Relaxed structures from a DFT study of these cases:
- an O vacancy with 2 N in place of 2 O beside it near the interface of amorphous Al2O3 on amorphous InGaZnO4
- an O vacancy near the interface of amorphous Al2O3 on amorphous InGaZnO4

They can include metastable forms and reference structures, such as a clean host or a free molecule. Learned potentials proposed many of the starting structures, and made any amorphous part.

A periodic cell (Al52Ga20In20N2O155Zn20, charge -1, net moment 1 μB), relaxed in r2SCAN:
269
Lattice="11 0 0 0 11 0 0 0 25.6374" pbc="T T T"
O 7.599 9.483 0.23
O 0.297 9.911 0.245
Ga 8.288 3.741 0.329
In 2.578 3.933 0.5
Zn 6.908 0.244 0.642
O 5.718 7.166 0.634
Zn 3.629 0.502 0.706
Ga 5.702 5.285 1.1
O 8.976 5.317 1.085
In 3.59 7.501 1.088
O 1.397 7.699 1.119
In 9.428 9.084 1.105
O 5.884 3.223 1.174
In 10.958 6.13 1.172
O 3.845 5.379 1.304
O 3.099 2.188 1.614
O 9.068 2.643 1.613
O 3.356 9.739 1.56
Zn 10.965 2.868 1.658
O 0.413 0.954 1.764
Zn 1.488 9.614 1.852
O 5.646 0.289 2.168
O 0.936 4.438 2.154
O 9.664 7.501 2.549
Ga 5.791 2.069 2.555
O 8.841 10.536 2.57
O 6.415 5.528 2.879
Zn 8.466 5.758 2.967
O 4.37 7.674 3.089
Ga 10.418 0.284 3.154
Ga 2.862 1.989 3.411
In 4.367 9.861 3.432
Zn 8.822 2.797 3.533
O 0.43 9.68 3.501
O 1.097 6.682 3.656
O 7.15 1.935 3.793
O 4.607 2.651 3.877
Ga 1.35 4.831 3.941
Zn 5.03 4.663 4.033
Ga 10.772 7.924 3.985
O 2.946 0.302 4.078
Zn 2.918 7.082 4.24
O 1.636 2.951 4.333
O 9.308 4.483 4.261
In 6.101 7.309 4.322
In 7.559 10.889 4.333
O 6.149 9.385 4.37
O 10.063 1.427 4.537
O 3.214 5.15 4.545
Zn 1.675 10.132 4.992
O 7.978 6.869 5.068
O 3.03 8.783 5.114
Ga 5.678 2.333 5.514
O 6.196 4.118 5.547
Zn 0.037 2.882 5.61
O 0.794 4.838 5.816
O 10.714 8.051 5.784
O 8.851 10.086 5.769
O 6.601 0.858 6.021
In 8.262 4.927 5.999
O 5.124 6.743 6.146
In 2.726 3.974 6.321
O 4.053 2.241 6.521
Zn 0.294 6.43 6.742
In 8.735 8.179 6.707
O 0.939 10.67 6.705
In 9.874 0.498 6.895
In 3.909 8.198 6.926
Zn 2.65 0.87 7.031
O 1.391 2.504 7.145
O 9.612 2.641 7.066
O 4.199 10.313 7.276
O 9.438 6.189 7.427
Zn 5.602 5.332 7.462
O 1.803 7.532 7.584
In 6.373 10.764 7.749
Ga 0.838 9.135 7.779
O 7.368 4.46 7.852
O 7.019 8.736 7.875
O 3.915 4.437 7.982
O 8.347 0.397 8.406
O 10.131 8.874 8.448
Ga 4.282 2.662 8.482
O 5.952 1.866 8.609
In 7.965 2.562 8.57
In 0.117 3.065 8.754
O 3.221 1.124 9.021
Zn 8.545 5.484 9.078
O 4.176 8.238 9.056
Ga 3.79 10.148 9.114
O 10.852 0.99 9.166
O 1.912 9.685 9.273
O 5.866 5.981 9.434
Zn 2.246 7.504 9.572
O 9.352 3.779 9.737
In 6.273 8.018 9.681
Zn 1.522 0.487 9.927
O 5.513 10.388 9.907
O 1.549 3.853 10.022
Ga 9.972 7.941 10.061
O 8.334 7.03 10.305
In 9.328 0.213 10.371
O 4.434 3.31 10.406
O 0.441 6.909 10.367
Zn 5.874 1.441 10.535
Ga 4.669 5.173 10.536
O 7.812 1.671 10.675
O 3.123 6.297 10.8
Ga 2.75 2.958 11.162
O 9.797 9.381 11.245
O 2.055 1.324 11.565
In 1.022 5.279 11.566
O 3.229 9.178 11.751
In 8.882 2.937 11.935
Zn 4.846 10.224 11.856
Ga 4.125 7.415 12.011
O 5.789 8.432 12.041
Zn 7.89 6.344 12.174
O 10.106 0.936 12.311
O 5.124 1.051 12.253
O 10.702 3.757 12.335
O 5.184 5.774 12.266
O 2.592 4.096 12.582
O 7.766 4.573 12.663
Ga 0.829 1.212 12.917
Ga 9.844 9.098 13.076
O 8.326 7.968 13.201
Ga 2.24 9.129 13.299
O 0.529 8.31 13.418
Zn 3.814 5.133 13.533
Ga 6.27 1.241 13.623
O 3.162 7.279 13.569
O 0.567 5.637 13.669
N 7.819 2.204 13.813
Ga 6.665 8.552 13.75
O 1.519 10.782 13.862
Al 0.007 4.023 14.092
O 6.502 10.336 14.192
O 0.733 2.386 14.319
Al 7.693 4.048 14.423
O 9.587 10.074 14.611
Al 0.674 7.026 14.651
In 9.297 1.158 14.916
O 7.591 5.881 14.896
O 9.438 3.886 14.983
O 3.104 9.263 15.059
O 5.719 7.72 15.198
O 5.348 1.346 15.317
O 4.149 5.764 15.392
Al 3.619 7.562 15.374
O 10.272 7.356 15.647
Al 1.971 10.501 15.6
O 3.126 3.436 15.714
Al 5.926 5.85 15.674
O 1.967 6.787 15.796
Al 6.278 10.953 15.867
Al 1.427 2.535 16.026
N 6.194 4.019 15.959
O 0.729 4.261 16.036
Al 8.73 6.591 16.032
Al 2.476 5.06 16.118
Al 9.859 9.086 16.097
Al 4.752 2.8 16.195
O 2.321 1.055 16.251
O 7.929 0.288 16.398
O 8.215 8.319 16.383
O 0.515 9.759 16.377
O 10.589 1.901 16.58
Al 9.873 3.614 16.745
O 5.537 9.746 16.853
Al 6.542 8.243 16.957
O 8.961 5.216 17.178
O 6.593 6.417 17.33
O 3.931 7.709 17.3
O 8.191 2.838 17.389
Al 7.297 4.356 17.458
O 2.78 10.249 17.684
O 4.436 2.105 17.828
Al 7.97 1.2 17.899
O 2.559 5.22 17.878
Al 4.19 9.331 17.892
O 1.616 2.623 18.044
Al 2.759 1.162 18.068
Al 1.037 9.656 18.077
Al 2.724 6.902 18.343
O 10.409 3.574 18.529
O 10.201 9.142 18.525
O 6.507 0.547 18.642
Al 10.951 1.814 18.637
O 1.402 8.019 18.57
Al 1.19 4.333 18.678
O 6.752 8.499 18.735
O 0.894 0.235 18.858
O 9.379 0.869 18.869
O 0.154 5.808 18.867
Al 7.201 6.771 19.13
O 7.42 4.799 19.224
Al 9.473 5.101 19.186
O 8.951 6.872 19.317
Al 10.713 7.491 19.261
Al 5.19 1.589 19.414
O 4.567 9.376 19.656
Al 9.517 10.316 19.678
O 3.452 0.969 19.78
Al 6.4 9.976 19.811
O 3.465 6.77 19.947
O 6.055 2.838 20.432
O 1.886 4.281 20.37
O 5.959 6.42 20.364
O 0.498 1.952 20.451
O 8.019 10.172 20.511
Al 0.974 0.231 20.738
Al 6.175 4.652 20.771
Al 4.854 7.791 20.766
O 5.603 0.4 20.865
O 9.773 4.754 20.916
O 2.123 9.837 20.858
Al 3.803 10.58 20.909
O 0.138 7.526 20.988
Al 2.966 5.512 21.075
O 10.472 10.369 21.11
Al 1.314 3.031 21.503
O 6.206 8.817 21.473
O 4.391 4.583 21.609
Al 6.629 1.69 21.817
Al 0.061 5.827 21.804
Al 1.695 8.218 21.783
O 3.613 8.229 22.026
Al 7.614 9.631 22.146
O 8.304 2.352 22.246
O 1.823 6.3 22.164
O 7.219 4.873 22.28
Al 8.909 4.215 22.387
O 2.71 2.479 22.506
O 1.012 0.507 22.553
O 0.405 3.986 22.639
O 3.886 10.969 22.727
Al 4.164 3.4 22.914
Al 10.626 10.262 22.904
O 7.001 0.116 22.996
O 9.076 9.09 23.001
O 5.645 2.456 23.101
O 9.788 5.972 23.071
Al 2.49 0.872 23.33
O 0.792 8.883 23.282
O 5.043 6.427 23.563
Al 4.16 7.892 23.647
Al 6.599 5.756 23.705
Al 5.362 10.821 23.713
Al 9.284 7.477 23.78
Al 8.733 1.743 23.878
O 10.013 0.537 24.197
O 9.322 3.556 24.21
O 7.586 7.172 24.191
O 5.375 9.121 24.249
Al 0.107 3.927 24.347
O 4.073 3.496 24.677
O 2.839 8.025 24.762
O 2.185 0.53 24.987
Al 5.732 2.668 25.005
Al 1.059 8.39 25.022
O 6.7 4.596 25.079
O 5.197 0.837 25.155
O 7.513 1.952 25.166
O 1.005 5.148 25.206
O 10.275 7.672 25.235
Al 6.577 8.226 25.215
O 0.592 2.565 25.35
Al 0.478 0.736 25.535

A periodic cell (Al52Ga20In20N2O155Zn20, charge -2), relaxed in r2SCAN:
269
Lattice="11 0 0 0 11 0 0 0 25.6374" pbc="T T T"
O 7.611 9.494 0.214
O 0.311 9.926 0.228
Ga 8.299 3.756 0.328
In 2.578 3.952 0.499
O 5.726 7.172 0.628
Zn 6.976 0.262 0.708
Zn 3.616 0.532 0.72
Ga 5.707 5.292 1.093
O 8.981 5.332 1.081
In 3.599 7.519 1.088
O 1.41 7.722 1.12
In 9.442 9.102 1.086
O 5.882 3.233 1.167
In 10.965 6.149 1.188
O 3.851 5.394 1.291
O 3.105 2.212 1.625
O 9.082 2.658 1.605
O 3.364 9.777 1.568
Zn 10.979 2.886 1.665
O 0.412 0.968 1.756
Zn 1.491 9.64 1.852
O 0.952 4.457 2.146
O 5.738 0.297 2.255
O 9.657 7.531 2.534
O 8.81 10.602 2.491
Ga 5.796 2.104 2.565
O 6.415 5.535 2.862
Zn 8.462 5.796 2.97
Ga 10.39 0.304 3.134
O 4.351 7.688 3.082
Ga 2.854 2.024 3.424
Zn 8.848 2.84 3.528
O 0.405 9.707 3.482
In 4.329 9.875 3.463
O 1.073 6.703 3.639
O 7.161 2.026 3.797
O 4.602 2.685 3.876
Ga 1.333 4.857 3.946
Zn 5.014 4.701 4.015
Ga 10.754 7.95 3.979
O 2.922 0.338 4.092
O 9.358 4.523 4.242
Zn 2.898 7.104 4.239
In 7.479 10.923 4.242
O 1.611 2.982 4.322
In 6.09 7.323 4.316
O 6.104 9.394 4.399
O 10.073 1.451 4.524
O 3.201 5.176 4.537
O 7.984 6.878 5.022
Zn 1.633 10.169 4.996
O 2.993 8.817 5.093
Ga 5.686 2.395 5.509
O 6.188 4.186 5.54
Zn 0.06 2.926 5.618
O 8.824 10.092 5.631
O 0.807 4.89 5.832
O 10.71 8.092 5.775
O 6.586 0.893 5.971
In 8.299 4.949 5.986
O 5.081 6.779 6.117
In 2.739 4.053 6.354
O 4.067 2.313 6.526
In 9.817 0.533 6.741
In 8.718 8.221 6.658
O 0.894 10.727 6.7
Zn 0.291 6.482 6.758
In 3.888 8.249 6.913
Zn 2.653 0.92 7.02
O 9.633 2.673 7.035
O 1.419 2.548 7.139
O 4.161 10.374 7.256
Zn 5.627 5.359 7.395
O 9.426 6.238 7.411
O 1.786 7.598 7.586
In 6.356 10.825 7.708
O 7.386 4.461 7.83
O 6.976 8.798 7.762
Ga 0.81 9.204 7.793
O 3.942 4.493 8.017
O 8.374 0.412 8.338
In 8.002 2.571 8.536
Ga 4.307 2.697 8.481
O 10.108 8.907 8.456
O 5.976 1.886 8.586
In 0.162 3.083 8.756
O 3.222 1.179 9.03
O 4.164 8.303 9.045
Zn 8.526 5.516 9.056
Ga 3.781 10.213 9.103
O 10.862 1.059 9.273
O 5.881 6.055 9.332
O 1.902 9.737 9.276
Zn 2.229 7.576 9.573
In 6.28 8.103 9.589
O 9.386 3.816 9.702
O 5.496 10.446 9.91
Zn 1.535 0.525 9.971
O 1.624 3.859 10.016
Ga 9.957 7.929 10.046
O 8.279 7.092 10.233
In 9.321 0.174 10.34
O 4.495 3.35 10.386
Ga 4.666 5.229 10.399
O 0.452 6.928 10.375
Zn 5.91 1.47 10.531
O 7.849 1.681 10.64
O 3.16 6.352 10.777
Ga 2.821 2.956 11.169
O 9.795 9.358 11.257
O 2.105 1.333 11.612
In 1.105 5.296 11.551
In 9.013 2.966 11.792
O 3.183 9.227 11.758
Ga 4.16 7.511 11.944
Zn 4.794 10.315 11.875
Zn 7.474 6.428 12.012
O 5.348 5.881 12.113
O 5.763 8.55 12.08
O 5.114 1.146 12.255
O 10.839 3.72 12.3
O 10.078 0.99 12.37
O 2.737 4.148 12.542
O 8.033 4.703 12.491
Ga 0.835 1.211 12.928
Ga 9.767 8.971 13.056
O 8.21 7.904 13.226
Ga 2.19 9.081 13.303
Zn 3.939 5.243 13.437
O 3.25 7.279 13.525
O 0.482 8.239 13.475
Ga 6.21 1.375 13.663
O 0.713 5.593 13.676
N 7.786 2.323 13.796
Ga 6.603 8.617 13.803
O 1.444 10.732 13.863
Al 0.123 3.995 14.055
Al 7.972 4.161 14.151
O 6.431 10.423 14.199
O 0.863 2.404 14.311
O 9.542 10.038 14.537
Al 0.622 6.947 14.708
In 9.234 1.133 14.851
O 9.551 3.956 14.918
O 7.408 5.635 15.007
O 3.041 9.223 15.065
O 5.69 7.75 15.248
O 4.147 5.718 15.335
Al 3.65 7.542 15.349
O 5.34 1.451 15.377
O 10.15 7.224 15.628
Al 1.878 10.44 15.596
O 3.065 3.37 15.799
O 1.981 6.765 15.791
Al 6.21 0.006 15.879
Al 5.829 5.689 15.95
Al 9.816 9.007 15.966
Al 1.411 2.487 16.061
O 0.725 4.242 16.106
Al 2.474 5.022 16.12
Al 8.548 6.527 16.137
O 2.224 0.96 16.306
O 8.186 8.353 16.327
O 7.889 0.257 16.367
Al 4.617 2.753 16.426
O 0.435 9.664 16.39
O 10.561 1.883 16.496
Al 9.887 3.604 16.714
N 5.792 4.07 16.734
Al 6.532 8.314 16.944
O 5.488 9.793 16.876
O 8.919 5.135 17.223
O 8.225 2.752 17.31
O 6.756 6.535 17.331
O 3.965 7.662 17.312
Al 7.297 4.177 17.656
O 2.716 10.145 17.735
Al 7.972 1.139 17.88
O 4.283 1.838 17.914
O 2.554 5.194 17.885
Al 4.166 9.298 17.91
O 1.571 2.569 18.079
Al 0.974 9.585 18.104
Al 2.631 1.022 18.153
Al 2.736 6.866 18.346
O 10.378 3.53 18.536
O 1.388 7.947 18.567
O 6.514 0.553 18.682
Al 10.926 1.799 18.684
Al 1.178 4.299 18.663
O 6.789 8.556 18.737
O 10.227 9.108 18.661
O 0.891 0.214 18.858
O 9.378 0.826 18.862
O 0.142 5.758 18.896
Al 7.232 6.82 19.13
Al 9.469 5.062 19.22
O 7.5 4.744 19.34
O 8.966 6.85 19.34
Al 10.722 7.445 19.301
Al 5.111 1.514 19.477
O 4.569 9.342 19.67
Al 9.511 10.303 19.734
Al 6.403 9.983 19.831
O 3.33 0.885 19.928
O 3.469 6.755 19.961
O 5.968 6.404 20.317
O 6.004 2.803 20.444
O 1.896 4.254 20.365
O 0.48 1.928 20.482
O 8.01 10.201 20.561
Al 1.012 0.213 20.752
Al 6.182 4.633 20.763
Al 4.869 7.765 20.766
O 5.573 0.357 20.894
O 2.077 9.752 20.867
O 9.796 4.718 20.953
O 0.134 7.471 21.028
Al 3.765 10.467 20.982
Al 2.973 5.485 21.069
O 10.477 10.398 21.148
Al 1.332 3.01 21.506
O 6.231 8.776 21.479
O 4.405 4.58 21.616
Al 6.614 1.664 21.823
Al 0.084 5.781 21.838
Al 1.684 8.178 21.799
O 3.64 8.267 22.022
O 8.283 2.343 22.246
O 1.859 6.287 22.178
Al 7.611 9.618 22.178
O 7.208 4.871 22.285
Al 8.885 4.202 22.394
O 2.73 2.474 22.515
O 1.052 0.484 22.567
O 0.47 3.994 22.655
O 3.889 10.937 22.781
Al 4.177 3.398 22.921
Al 10.643 10.261 22.922
O 6.996 0.109 23.017
O 9.085 9.085 23.017
O 5.641 2.429 23.118
O 9.803 5.949 23.1
Al 2.513 0.882 23.348
O 0.793 8.864 23.291
O 5.048 6.437 23.546
Al 4.175 7.907 23.646
Al 6.6 5.763 23.706
Al 9.301 7.468 23.786
Al 5.371 10.828 23.762
Al 8.732 1.741 23.877
O 10.023 0.548 24.194
O 9.329 3.551 24.191
O 7.597 7.172 24.189
Al 0.109 3.951 24.349
O 5.391 9.12 24.258
O 4.082 3.5 24.682
O 2.853 8.039 24.76
O 2.189 0.564 25.003
Al 5.737 2.661 25.019
Al 1.07 8.394 25.028
O 6.709 4.602 25.075
O 5.211 0.837 25.206
O 7.524 1.957 25.174
O 1.005 5.173 25.207
O 10.287 7.676 25.24
Al 6.595 8.23 25.219
O 0.592 2.588 25.351
Al 0.48 0.758 25.534

A periodic cell (Al52Ga20In20N2O155Zn20, charge -2), relaxed in r2SCAN:
269
Lattice="11 0 0 0 11 0 0 0 25.6374" pbc="T T T"
O 7.601 9.49 0.216
O 0.303 9.914 0.232
Ga 8.284 3.75 0.332
In 2.573 3.934 0.501
O 5.713 7.163 0.618
Zn 6.922 0.251 0.66
Zn 3.644 0.503 0.72
Ga 5.698 5.284 1.101
O 8.969 5.326 1.08
In 3.585 7.504 1.09
O 1.394 7.701 1.111
In 9.429 9.089 1.103
O 5.88 3.225 1.164
In 10.956 6.133 1.182
O 3.841 5.382 1.288
O 3.098 2.193 1.613
O 9.068 2.647 1.601
O 3.35 9.734 1.553
Zn 10.964 2.868 1.664
O 0.41 0.954 1.758
Zn 1.483 9.613 1.856
O 5.615 0.299 2.145
O 0.941 4.438 2.144
O 9.661 7.507 2.543
O 8.829 10.555 2.542
Ga 5.776 2.075 2.552
O 6.41 5.522 2.87
Zn 8.46 5.77 2.976
O 4.362 7.669 3.085
Ga 10.409 0.286 3.15
Ga 2.851 1.995 3.412
In 4.352 9.859 3.434
Zn 8.816 2.799 3.527
O 0.418 9.683 3.498
O 1.087 6.682 3.64
O 7.144 1.933 3.773
O 4.597 2.656 3.877
Ga 1.338 4.831 3.941
Zn 5.026 4.672 4.041
Ga 10.764 7.923 3.988
O 2.929 0.303 4.065
O 9.318 4.482 4.248
Zn 2.91 7.081 4.243
O 1.615 2.951 4.324
In 6.099 7.311 4.326
O 6.147 9.388 4.345
In 7.555 10.894 4.329
O 10.05 1.431 4.53
O 3.204 5.15 4.542
O 7.985 6.859 5.05
Zn 1.663 10.138 4.998
O 3.022 8.787 5.106
Ga 5.663 2.339 5.518
O 6.196 4.119 5.543
Zn 0.029 2.888 5.613
O 0.786 4.847 5.812
O 10.716 8.052 5.787
O 8.849 10.081 5.753
O 6.587 0.861 6.01
In 8.273 4.917 5.998
O 5.112 6.743 6.141
In 2.716 3.995 6.336
O 4.04 2.255 6.523
In 8.728 8.177 6.701
O 0.929 10.68 6.711
Zn 0.292 6.433 6.757
In 9.858 0.503 6.883
In 3.9 8.202 6.927
Zn 2.634 0.881 7.034
O 1.381 2.517 7.149
O 9.6 2.654 7.065
O 4.184 10.322 7.276
O 9.435 6.189 7.43
Zn 5.603 5.337 7.458
O 1.798 7.537 7.592
In 6.361 10.772 7.745
O 7.001 8.741 7.849
Ga 0.829 9.141 7.785
O 7.363 4.462 7.851
O 3.914 4.448 7.995
O 8.338 0.401 8.405
Ga 4.274 2.668 8.485
O 10.123 8.876 8.456
O 5.943 1.87 8.608
In 7.956 2.564 8.572
In 0.105 3.076 8.76
O 3.205 1.139 9.026
Zn 8.535 5.488 9.076
O 4.169 8.247 9.061
Ga 3.777 10.157 9.113
O 10.834 1.012 9.208
O 1.903 9.693 9.281
O 5.871 5.984 9.433
Zn 2.246 7.511 9.579
In 6.276 8.027 9.666
O 9.334 3.782 9.755
Zn 1.511 0.494 9.933
O 5.491 10.408 9.916
O 1.547 3.853 10.033
Ga 9.973 7.941 10.068
O 8.335 7.032 10.311
In 9.307 0.203 10.382
O 4.436 3.311 10.417
O 0.448 6.916 10.385
Zn 5.859 1.444 10.539
Ga 4.671 5.177 10.529
O 7.798 1.665 10.691
O 3.127 6.297 10.808
Ga 2.751 2.957 11.168
O 9.813 9.379 11.263
O 2.051 1.324 11.579
In 1.022 5.278 11.57
O 3.215 9.175 11.757
In 8.871 2.95 11.926
Zn 4.832 10.229 11.854
Ga 4.128 7.421 12.01
O 5.777 8.448 12.072
Zn 7.863 6.348 12.155
O 5.107 1.057 12.269
O 10.699 3.752 12.342
O 5.195 5.781 12.264
O 10.084 0.932 12.379
O 2.593 4.093 12.593
O 7.768 4.581 12.677
Ga 0.827 1.213 12.927
Ga 9.84 9.083 13.087
O 8.322 7.956 13.219
Ga 2.236 9.124 13.305
O 0.531 8.303 13.442
Zn 3.821 5.142 13.522
Ga 6.261 1.245 13.628
O 3.17 7.276 13.576
O 0.576 5.629 13.687
N 7.807 2.211 13.822
Ga 6.662 8.556 13.758
O 1.518 10.78 13.872
Al 0.007 4.017 14.092
O 6.513 10.341 14.205
O 0.75 2.393 14.329
Al 7.698 4.048 14.426
O 9.589 10.054 14.628
Al 0.678 7.018 14.668
In 9.301 1.141 14.879
O 7.589 5.871 14.917
O 9.443 3.886 14.991
O 3.104 9.259 15.069
O 5.721 7.716 15.216
O 5.347 1.342 15.332
O 4.15 5.758 15.397
Al 3.625 7.558 15.376
Al 1.969 10.498 15.602
O 3.128 3.429 15.73
Al 5.925 5.843 15.688
O 10.279 7.345 15.67
O 1.974 6.784 15.811
Al 6.287 10.955 15.874
Al 1.429 2.531 16.035
N 6.188 4.014 15.982
Al 8.734 6.583 16.042
O 0.733 4.258 16.063
Al 2.482 5.054 16.123
Al 9.863 9.078 16.113
Al 4.753 2.795 16.208
O 2.32 1.047 16.263
O 7.939 0.286 16.399
O 8.22 8.309 16.398
O 0.522 9.752 16.387
O 10.592 1.894 16.584
Al 9.876 3.604 16.748
O 5.544 9.747 16.86
Al 6.543 8.238 16.959
O 8.962 5.209 17.19
O 6.591 6.413 17.344
O 3.938 7.707 17.307
O 8.196 2.835 17.398
Al 7.298 4.349 17.467
O 2.786 10.246 17.7
O 4.435 2.097 17.839
Al 7.979 1.195 17.897
O 2.568 5.216 17.885
Al 4.197 9.329 17.895
Al 2.761 1.156 18.077
O 1.62 2.617 18.055
Al 1.045 9.652 18.085
Al 2.728 6.899 18.343
O 10.412 3.569 18.534
O 10.204 9.138 18.529
O 6.515 0.545 18.644
Al 10.953 1.81 18.637
O 1.405 8.014 18.574
Al 1.19 4.33 18.672
O 6.756 8.498 18.739
O 0.895 0.232 18.863
O 9.383 0.865 18.875
O 0.154 5.805 18.863
Al 7.202 6.768 19.133
O 7.423 4.794 19.232
Al 9.475 5.096 19.186
O 8.952 6.868 19.323
Al 10.714 7.486 19.262
Al 5.193 1.582 19.419
O 4.571 9.372 19.66
Al 9.521 10.313 19.682
O 3.453 0.964 19.79
Al 6.405 9.973 19.814
O 3.468 6.77 19.949
O 6.058 2.833 20.431
O 1.884 4.282 20.368
O 5.96 6.416 20.364
O 0.498 1.949 20.456
O 8.023 10.169 20.513
Al 0.978 0.23 20.743
Al 6.176 4.647 20.77
Al 4.857 7.788 20.77
O 5.606 0.395 20.864
O 9.777 4.749 20.917
O 2.122 9.832 20.854
Al 3.803 10.572 20.914
O 0.141 7.52 20.987
Al 2.968 5.51 21.072
O 10.476 10.368 21.114
Al 1.316 3.031 21.503
O 6.212 8.812 21.471
O 4.391 4.575 21.599
Al 6.632 1.686 21.819
Al 0.065 5.823 21.807
Al 1.697 8.217 21.784
O 3.616 8.238 22.024
Al 7.616 9.629 22.149
O 8.305 2.35 22.243
O 1.829 6.301 22.162
O 7.22 4.873 22.276
Al 8.907 4.216 22.387
O 2.713 2.478 22.5
O 1.021 0.503 22.555
O 0.416 3.993 22.64
O 3.889 10.968 22.726
Al 4.165 3.399 22.911
Al 10.63 10.263 22.91
O 6.998 0.114 22.992
O 9.079 9.089 22.999
O 5.646 2.458 23.094
O 9.786 5.974 23.065
Al 2.497 0.875 23.334
O 0.794 8.881 23.277
O 5.042 6.425 23.534
Al 4.16 7.89 23.646
Al 6.597 5.758 23.701
Al 5.363 10.82 23.717
Al 9.284 7.477 23.781
Al 8.739 1.75 23.88
O 10.015 0.54 24.189
O 9.324 3.561 24.2
O 7.583 7.175 24.182
O 5.375 9.118 24.242
Al 0.107 3.932 24.348
O 4.071 3.497 24.67
O 2.837 8.02 24.754
O 2.195 0.539 24.991
Al 5.732 2.668 25.002
Al 1.059 8.389 25.021
O 5.198 0.843 25.146
O 6.698 4.595 25.068
O 7.514 1.955 25.159
O 1 5.156 25.202
O 10.275 7.674 25.229
Al 6.579 8.23 25.214
O 0.592 2.567 25.344
Al 0.488 0.739 25.538
